Crystal record: K2HgSiSe4 (I-42m)

K2HgSiSe4 was derived from K2HgGeSe4 (I-42m; itself a constructed crystal) by replacing Ge by Si.

Method
VASP relaxed the cell in HSE06, with PBE PAW potentials (Si, K_sv, Se, Hg), a 500 eV cutoff, Gaussian smearing of 0.02 eV, 25% exact exchange screened at 0.2 1/Å, and energies, forces and stresses corrected to twice the k-points along each axis by r2SCAN's change. A copy was also relaxed with r2SCAN (VASP) and the machine-learned potential MACE-MPA-0+D3(BJ).

Computing times, on virtual CPUs of a shared AMD EPYC server
Method | k-points | One run
HSE06 (VASP) | 2×2×2 | 4.5 min on 1 CPU
r2SCAN (VASP) | 5×5×5 | 2.4 min on 1 CPU
TPSS (VASP) | 5×5×5 | 3.9 min on 1 CPU
HSE12 (VASP) | 3×3×3 | 3.1 min on 6 CPUs
MACE-MPA-0+D3(BJ) | n/a | under 1 s on 1 CPU
One run is the wall time to compute the 8-atom cell from scratch, at fixed geometry with those k-points, plus any analysis of its bands, orbitals and charges, which differs between methods. Semilocal runs correct the energies, forces and stresses of HSE06 (VASP) and HSE12 (VASP) for a coarse k-mesh, and a single run's time leaves them out.

Spin-orbit coupling is left out of the properties listed below, though the crystal holds Hg. The HSE06 k-mesh is coarse, which can put its gap about 0.1 eV off.

Structure
The crystal is tetragonal (I-42m). Its primitive cell in POSCAR format:
K2HgSiSe4
1.0
-4.0501 4.0501 3.4292
4.0501 -4.0501 3.4292
4.0501 4.0501 -3.4292
K Si Se Hg
2 1 4 1
Direct
0 0.5 0.5
0.5 0 0.5
0.5 0.5 0
0.4522 0.1361 0
0.8639 0.8639 0.3162
0.1361 0.4522 0
0.5478 0.5478 0.6838
0 0 0

Properties
Property | Method and value
Band gap (eV) | HSE06 gives 2.77, r2SCAN gives 2.19
Formation energy (eV/atom) | HSE06 gives −0.868, r2SCAN gives −0.902, MACE-MPA-0+D3(BJ) gives −0.814
Volume per atom (Å³) | HSE06 gives 28.13, r2SCAN gives 27.67, MACE-MPA-0+D3(BJ) gives 27.22
Bulk modulus (GPa) | HSE06 gives 22, r2SCAN gives 25, MACE-MPA-0+D3(BJ) gives 26

In HSE06 the gap is indirect; the conduction edge is mainly Se p and Hg s. LDA in the program GPAW disagrees on the volume per atom, giving 25.09 Å³.

Stability
At 0 K, PBEsol in the program VASP finds no imaginary vibration at the zone centre.